Relaxed crystal structures

K2NiTe (Cmcm), relaxed in r2SCAN+rVV10:
{"group": "Cmcm", "cell": {"a": 10.298, "b": 7.548, "c": 6.075}, "sites": [["K", "8g", 0.1694, 0.668, 0.25], ["Ni", "4a", 0, 0, 0], ["Te", "4c", 0, 0.2521, 0.25]]}

K2NiTe (Amm2), no spin, relaxed in r2SCAN+rVV10:
{"group": "Amm2", "cell": {"a": 6.152, "b": 10.298, "c": 7.495}, "sites": [["K", "4d", 0, 0.172, 0.668], ["K", "4e", 0.5, 0.1656, 0.3257], ["Ni", "4c", 0.2118, 0, 0.991], ["Te", "2a", 0, 0, 0.2671], ["Te", "2b", 0.5, 0, 0.7669]]}

KNi2Te3 (R-3m), relaxed in r2SCAN+rVV10:
{"group": "R-3m", "cell": {"a": 7.555, "c": 19.47}, "sites": [["K", "6c", 0, 0, 0.2077], ["Ni", "3a", 0, 0, 0], ["Ni", "9e", 0.5, 0, 0], ["Te", "18h", 0.1716, 0.8284, 0.0644]]}

NiTe (R3m), relaxed in r2SCAN+rVV10:
{"group": "R3m", "cell": {"a": 10.416, "c": 3.608}, "sites": [["Ni", "9b", 0.9176, 0.0824, 0.475], ["Te", "9b", 0.114, 0.886, -0.0106]]}

K2Ni3Te4 (Fmmm), relaxed in r2SCAN+rVV10:
{"group": "Fmmm", "cell": {"a": 6.317, "b": 11.368, "c": 13.507}, "sites": [["K", "8i", 0, 0, 0.1391], ["Ni", "4b", 0, 0, 0.5], ["Ni", "8e", 0.25, 0.25, 0], ["Te", "16m", 0, 0.3371, 0.1227]]}

NiTe2 (C2/c), no spin, relaxed in r2SCAN+rVV10:
{"group": "C2/c", "cell": {"a": 10.585, "b": 5.868, "c": 6.239, "beta": 117.74}, "sites": [["Ni", "4c", 0.25, 0.25, 0], ["Te", "8f", 0.3335, 0.3781, 0.4218]]}

NiTe2 (C2/c), relaxed in r2SCAN+rVV10:
{"group": "C2/c", "cell": {"a": 10.586, "b": 5.868, "c": 6.239, "beta": 117.74}, "sites": [["Ni", "4c", 0.25, 0.25, 0], ["Te", "8f", 0.3335, 0.3781, 0.4218]]}

NiTe4 (I-4m2), relaxed in r2SCAN+rVV10:
{"group": "I-4m2", "cell": {"a": 7.716, "c": 5.378}, "sites": [["Ni", "2a", 0, 0, 0], ["Te", "8i", 0.2311, 0, 0.3074]]}

K2NiTe4 (I4/m), relaxed in r2SCAN+rVV10:
{"group": "I4/m", "cell": {"a": 6.645, "c": 11.035}, "sites": [["K", "4e", 0, 0, 0.2741], ["Ni", "2a", 0, 0, 0], ["Te", "8h", 0.3439, 0.1481, 0]]}
